Relaxed surfaces of C3Be7B2 (P63mc)

Miller indices refer to the conventional cell with roughly a = 3.0 Å, c = 20.3 Å. A slab's termination, or an adsorbate's site, needn't be the most stable one. Unless it was free, the lattice is the bulk crystal's, which may come from another functional.

A (0001) slab (4 B, 14 Be and 6 C atoms), relaxed in r2SCAN with the first 12 atoms held:
24
Lattice="3.0506 0 0 -1.5253 2.6419 0 0 0 32.616" pbc="T T F"
Be 0 1.761 11.924
C 1.525 0.881 12.586
Be 0 0 13.192
Be 1.525 0.881 14.441
C 0 0 15.073
Be 0 1.761 15.688
Be 0 0 16.928
C 0 1.761 17.558
Be 1.525 0.881 18.209
B 0 1.761 19.301
B 1.525 0.881 20.037
Be 0 1.761 20.996
Be 0 0 6.816
C 1.525 0.881 7.294
Be 0 1.761 7.957
B 1.525 0.881 9.09
B 0 1.761 9.808
Be 1.525 0.881 10.781
Be 1.525 0.881 22.148
C 0 1.761 22.802
Be 0 0 23.408
Be 0 1.761 24.694
C 0 0 25.322
Be 1.525 0.881 25.794

A (10-10) slab (16 B, 56 Be and 24 C atoms), relaxed in r2SCAN with the first 48 atoms held:
96
Lattice="3.0506 0 0 0 20.4366 0 0 0 24.8684" pbc="T T F"
Be 1.525 3.122 10.233
B 1.525 4.951 10.233
Be 1.525 7.055 10.233
Be 1.525 10.819 10.233
C 1.525 12.69 10.233
B 1.525 14.432 10.233
Be 1.525 16.128 10.233
C 1.525 17.936 10.233
Be 1.525 19.791 10.233
Be 0 1.842 11.113
Be 0 8.323 11.113
C 0 10.205 11.113
Be 0 12.06 11.113
Be 0 18.542 11.113
C 0 20.423 11.113
Be 1.525 0.601 11.994
C 1.525 2.471 11.994
B 1.525 4.214 11.994
Be 1.525 5.91 11.994
C 1.525 7.718 11.994
Be 1.525 9.573 11.994
Be 1.525 13.34 11.994
B 1.525 15.169 11.994
Be 1.525 17.273 11.994
Be 0 3.122 12.875
B 0 4.951 12.875
Be 0 7.055 12.875
Be 0 10.819 12.875
C 0 12.69 12.875
B 0 14.432 12.875
Be 0 16.128 12.875
C 0 17.936 12.875
Be 0 19.791 12.875
Be 1.525 1.842 13.755
Be 1.525 8.323 13.755
C 1.525 10.205 13.755
Be 1.525 12.06 13.755
Be 1.525 18.542 13.755
C 1.525 20.423 13.755
Be 0 0.601 14.636
C 0 2.471 14.636
B 0 4.214 14.636
Be 0 5.91 14.636
C 0 7.718 14.636
Be 0 9.573 14.636
Be 0 13.34 14.636
B 0 15.169 14.636
Be 0 17.273 14.636
Be 1.525 13.344 6.833
Be 1.525 17.214 6.847
B 1.525 15.181 6.968
B 0 14.391 7.526
C 0 12.664 7.603
Be 0 16.144 7.603
C 0 17.957 7.575
Be 0 10.858 7.678
Be 0 19.769 7.698
C 1.525 0.015 8.447
C 1.525 10.189 8.44
Be 1.525 12.035 8.443
Be 1.525 18.565 8.426
Be 1.525 1.834 8.575
Be 1.525 8.359 8.587
Be 0 0.628 9.322
C 0 2.508 9.336
Be 0 5.927 9.297
C 0 7.711 9.333
Be 0 9.567 9.314
Be 0 13.314 9.356
B 0 15.171 9.421
Be 0 17.297 9.361
B 0 4.187 9.582
B 1.525 14.406 15.287
B 1.525 4.952 15.447
Be 1.525 3.096 15.513
Be 1.525 7.079 15.507
Be 1.525 10.846 15.546
C 1.525 12.726 15.532
C 1.525 17.93 15.535
Be 1.525 16.145 15.571
Be 1.525 19.785 15.555
Be 0 12.052 16.293
Be 0 18.577 16.281
Be 0 1.817 16.425
Be 0 8.346 16.442
C 0 10.233 16.421
C 0 20.407 16.429
Be 1.525 0.64 17.19
Be 1.525 9.551 17.17
C 1.525 2.445 17.265
B 1.525 4.173 17.342
Be 1.525 5.925 17.266
C 1.525 7.738 17.293
B 0 4.963 17.9
Be 0 3.125 18.036
Be 0 6.996 18.022

A (20-21) slab (32 B, 112 Be and 48 C atoms), relaxed in r2SCAN with the first 83 atoms held:
192
Lattice="3.0506 0 0 1.5253 40.9584 0 0 0 25.7805" pbc="T T F"
Be 1.525 19.466 10.641
Be 3.051 33.479 10.665
Be 3.051 7.965 10.78
B 3.051 35.304 10.783
C 3.051 9.843 10.902
Be 1.525 23.225 10.884
Be 3.051 37.404 10.918
Be 3.051 11.694 11.021
B 1.525 25.05 11.002
Be 1.525 27.15 11.138
Be 1.525 0.202 11.161
C 1.525 2.069 11.282
B 1.525 3.808 11.394
Be 3.051 18.162 11.44
Be 1.525 30.907 11.381
Be 1.525 5.5 11.504
C 1.525 32.773 11.502
C 1.525 7.304 11.62
C 3.051 20.04 11.561
B 1.525 34.512 11.614
Be 1.525 9.155 11.74
Be 3.051 21.891 11.681
Be 1.525 36.204 11.723
C 1.525 38.008 11.84
Be 1.525 12.915 11.983
Be 1.525 39.86 11.96
B 1.525 14.74 12.101
Be 3.051 28.359 12.099
Be 3.051 2.661 12.203
Be 1.525 16.84 12.237
C 3.051 30.237 12.22
B 3.051 4.486 12.321
Be 3.051 32.088 12.34
Be 3.051 6.586 12.456
Be 1.525 20.596 12.479
C 1.525 22.463 12.6
Be 3.051 10.342 12.699
B 1.525 24.202 12.712
C 3.051 12.209 12.82
Be 1.525 25.894 12.822
Be 3.051 38.556 12.758
B 3.051 13.948 12.932
C 1.525 27.698 12.938
C 3.051 40.434 12.879
Be 1.525 1.326 12.999
Be 3.051 15.64 13.041
Be 1.525 29.549 13.058
C 3.051 17.444 13.158
Be 3.051 19.295 13.278
Be 1.525 33.309 13.301
Be 1.525 7.795 13.417
B 1.525 35.134 13.419
C 1.525 9.672 13.538
Be 3.051 23.055 13.521
B 3.051 24.88 13.639
Be 1.525 37.234 13.555
Be 1.525 11.523 13.658
Be 3.051 0.032 13.798
Be 3.051 26.98 13.774
C 3.051 1.898 13.918
B 3.051 3.637 14.031
Be 3.051 30.736 14.017
Be 3.051 5.329 14.14
Be 1.525 17.992 14.076
C 3.051 32.603 14.138
C 1.525 19.869 14.197
C 3.051 7.133 14.257
Be 1.525 21.72 14.317
B 3.051 34.342 14.25
Be 3.051 8.985 14.376
Be 3.051 36.034 14.36
C 3.051 37.838 14.476
Be 3.051 12.744 14.619
Be 3.051 39.689 14.596
B 3.051 14.569 14.737
Be 1.525 28.189 14.735
Be 1.525 2.491 14.839
Be 3.051 16.669 14.873
C 1.525 30.066 14.856
B 1.525 4.315 14.957
Be 1.525 31.917 14.976
Be 1.525 6.416 15.093
Be 3.051 20.426 15.116
Be 1.525 13.256 6.853
B 1.525 15.085 7.099
Be 1.525 17.119 7.103
Be 3.051 10.727 7.525
C 3.051 12.537 7.572
B 3.051 14.259 7.596
Be 3.051 16.003 7.787
C 3.051 17.813 7.876
Be 3.051 19.613 8.112
C 1.525 10.022 8.238
Be 1.525 33.626 8.165
Be 1.525 8.182 8.258
Be 1.525 11.846 8.373
B 1.525 35.452 8.413
Be 1.525 37.526 8.423
C 3.051 2.488 8.805
Be 1.525 18.366 8.761
Be 3.051 31.105 8.837
Be 3.051 5.725 8.885
C 1.525 20.243 8.903
C 3.051 32.904 8.875
B 3.051 34.641 8.909
B 3.051 3.912 8.957
C 3.051 7.504 8.956
Be 3.051 9.326 9.065
Be 1.525 22.049 9.147
Be 3.051 36.398 9.055
C 3.051 38.174 9.178
Be 3.051 13.065 9.361
Be 3.051 39.998 9.431
Be 1.525 2.787 9.519
B 3.051 14.915 9.541
Be 3.051 17.041 9.613
Be 1.525 28.556 9.582
C 1.525 30.388 9.555
B 1.525 4.754 9.686
Be 1.525 32.228 9.682
Be 1.525 6.771 9.811
Be 3.051 20.798 9.817
C 3.051 22.672 9.95
Be 3.051 1.393 10.097
Be 1.525 10.499 10.071
Be 3.051 26.084 10.134
Be 1.525 38.756 10.083
C 1.525 12.392 10.206
B 1.525 14.111 10.303
B 3.051 24.33 10.304
C 3.051 27.862 10.284
C 1.525 40.54 10.26
Be 1.525 15.829 10.402
Be 3.051 29.713 10.384
C 1.525 17.619 10.53
C 3.051 22.3 15.217
B 1.525 13.765 15.337
B 3.051 24.022 15.341
Be 1.525 10.2 15.359
Be 1.525 38.382 15.379
C 1.525 12.08 15.475
Be 3.051 25.738 15.462
C 1.525 40.258 15.53
Be 3.051 1.164 15.642
C 3.051 27.532 15.566
Be 1.525 15.484 15.728
Be 3.051 29.383 15.692
C 1.525 17.267 15.813
Be 1.525 19.117 15.95
Be 3.051 33.117 15.955
Be 3.051 7.659 16.082
Be 1.525 22.863 16.144
C 3.051 9.538 16.199
Be 3.051 11.355 16.189
B 1.525 24.717 16.2
B 3.051 34.958 16.169
Be 3.051 37.052 16.217
Be 1.525 26.836 16.401
Be 3.051 40.818 16.422
C 1.525 1.729 16.578
Be 3.051 17.866 16.598
B 1.525 3.451 16.735
Be 1.525 30.581 16.687
B 1.525 34.145 16.705
Be 1.525 5.206 16.812
C 1.525 32.453 16.803
C 1.525 7.004 16.918
Be 1.525 8.814 16.905
C 3.051 19.684 16.861
Be 3.051 21.527 16.974
Be 1.525 35.872 17.087
C 1.525 37.656 17.145
Be 1.525 39.474 17.22
B 3.051 4.205 17.316
Be 3.051 28.034 17.416
Be 3.051 2.32 17.506
C 3.051 29.914 17.52
Be 3.051 31.725 17.52
Be 3.051 6.24 17.584
Be 1.525 20.303 17.663
C 1.525 22.1 17.848
Be 3.051 38.245 17.933
B 1.525 23.815 18.043
Be 1.525 25.567 18.077
C 1.525 27.372 18.224
Be 1.525 29.183 18.224
C 3.051 40.069 18.166
Be 1.525 0.955 18.265
Be 3.051 22.727 18.668
B 3.051 24.567 18.655
Be 3.051 26.582 18.906
Be 1.525 40.657 18.855

A (10-11) slab (16 B, 56 Be and 24 C atoms), relaxed in r2SCAN with the first 39 atoms held:
96
Lattice="3.0506 0 0 1.5253 20.6066 0 0 0 24.8874" pbc="T T F"
B 1.525 13.749 10.344
Be 3.051 7.577 10.434
C 1.525 1.661 10.557
Be 1.525 15.43 10.561
C 3.051 9.443 10.675
B 1.525 3.389 10.78
C 1.525 17.223 10.793
Be 3.051 11.283 10.913
Be 1.525 5.07 10.998
Be 1.525 19.063 11.031
C 1.525 6.864 11.229
Be 3.051 2.193 11.514
Be 1.525 8.703 11.467
B 3.051 4.007 11.748
Be 3.051 17.711 11.744
Be 3.051 6.094 12.018
Be 1.525 12.44 11.95
C 3.051 19.577 11.985
Be 1.525 0.81 12.223
B 1.525 14.253 12.185
Be 3.051 9.827 12.5
Be 1.525 16.341 12.455
C 3.051 11.682 12.74
Be 1.525 20.074 12.937
B 3.051 13.41 12.964
Be 1.525 7.238 13.054
C 3.051 1.322 13.177
Be 3.051 15.091 13.181
C 1.525 9.104 13.295
B 3.051 3.05 13.4
C 3.051 16.885 13.413
Be 1.525 10.944 13.533
Be 3.051 4.732 13.618
Be 3.051 18.724 13.651
C 3.051 6.525 13.85
Be 1.525 1.854 14.134
Be 3.051 8.365 14.087
B 1.525 3.668 14.368
Be 1.525 17.372 14.364
Be 1.525 13.083 6.868
B 1.525 14.887 7.237
Be 3.051 10.527 7.362
Be 1.525 16.947 7.364
C 3.051 12.322 7.525
B 3.051 14.045 7.656
Be 1.525 7.95 7.933
Be 3.051 15.785 7.946
C 1.525 9.781 8.032
C 3.051 2.244 8.105
C 3.051 17.557 8.154
Be 1.525 11.586 8.284
B 3.051 3.654 8.354
Be 3.051 5.465 8.399
Be 3.051 19.365 8.509
C 3.051 7.231 8.587
Be 1.525 2.498 8.838
Be 3.051 9.039 8.811
B 1.525 4.445 9.136
Be 1.525 18.09 9.083
Be 3.051 1.068 9.315
Be 3.051 12.747 9.342
Be 1.525 6.446 9.392
C 1.525 19.86 9.367
B 3.051 14.581 9.635
Be 3.051 16.71 9.843
Be 1.525 10.147 9.89
C 1.525 12.027 10.147
Be 3.051 20.453 10.287
Be 1.525 5.784 14.638
Be 3.051 12.081 14.583
C 1.525 19.234 14.624
Be 3.051 0.479 14.852
B 3.051 13.905 14.925
Be 1.525 9.507 15.148
Be 3.051 15.991 15.1
C 1.525 11.369 15.39
B 1.525 13.057 15.401
Be 3.051 19.735 15.547
Be 3.051 6.933 15.712
C 1.525 0.986 15.821
C 3.051 8.794 15.944
Be 1.525 14.759 15.892
B 1.525 2.695 16.085
Be 3.051 10.596 16.057
C 1.525 16.535 16.069
Be 1.525 4.442 16.264
Be 1.525 18.346 16.262
C 1.525 6.227 16.499
Be 1.525 8.027 16.604
B 3.051 3.411 16.714
Be 3.051 1.518 16.784
Be 3.051 17.072 16.892
Be 3.051 5.414 17.114
C 3.051 18.878 17.243
Be 1.525 0.107 17.456
Be 1.525 19.423 17.968
